Relaxed surfaces of BaThSiO5 (P21/c)

Miller indices refer to the conventional cell with roughly a = 9.8 Å, b = 7.5 Å, c = 7.1 Å, beta = 108.5°. A slab's termination, or an adsorbate's site, needn't be the most stable one. Unless it was free, the lattice is the bulk crystal's, which may come from another functional.

A (100) slab (8 Ba, 40 O, 8 Si and 8 Th atoms), relaxed in r2SCAN with the first 24 atoms held:
64
Lattice="7.169 0 0 0 7.9016 0 0 0 31.6206" pbc="T T F"
O 1.173 1.012 12.273
O 4.758 2.938 12.273
O 3.315 4.556 13.587
O 6.899 7.297 13.587
Si 0.924 0.514 13.854
Si 4.508 3.437 13.854
O 5.815 4.236 14.348
O 2.23 7.616 14.348
O 0.511 1.766 14.746
O 4.095 2.185 14.746
Ba 1.071 5.166 14.939
Ba 4.655 6.686 14.939
Ba 2.514 1.215 16.681
Ba 6.098 2.736 16.681
O 3.074 5.717 16.875
O 6.658 6.136 16.875
O 4.939 0.285 17.273
O 1.354 3.665 17.273
Si 2.661 4.464 17.767
Si 6.245 7.388 17.767
O 0.27 0.605 18.034
O 3.854 3.346 18.034
O 2.412 4.963 19.348
O 5.996 6.889 19.348
O 1.387 0.206 8.019
O 4.972 3.745 8.019
Ba 6.084 0.784 8.103
Ba 2.499 3.167 8.103
O 2.863 5.745 8.802
O 6.447 6.108 8.802
Si 5.981 4.555 8.972
Si 2.397 7.297 8.972
O 3.652 0.486 9.212
O 0.067 3.464 9.212
O 5.472 4.682 10.579
O 1.887 7.17 10.579
O 5.997 1.017 10.691
O 2.412 2.933 10.691
Th 3.167 5.055 11.312
Th 6.752 6.798 11.312
Th 3.509 1.037 11.468
Th 7.093 2.914 11.468
O 0.86 4.946 11.957
O 4.445 6.906 11.957
O 2.724 0.995 19.663
O 6.309 2.955 19.663
Th 0.076 4.987 20.152
Th 3.66 6.865 20.152
Th 0.417 1.104 20.309
Th 4.002 2.847 20.309
O 4.757 4.968 20.929
O 1.172 6.884 20.929
O 5.282 0.731 21.042
O 1.697 3.22 21.042
O 7.102 4.437 22.409
O 3.517 7.415 22.409
Si 4.772 0.605 22.648
Si 1.188 3.346 22.648
O 0.722 1.794 22.819
O 4.306 2.157 22.819
Ba 4.67 4.735 23.518
Ba 1.085 7.118 23.518
O 2.197 4.157 23.601
O 5.782 7.696 23.601
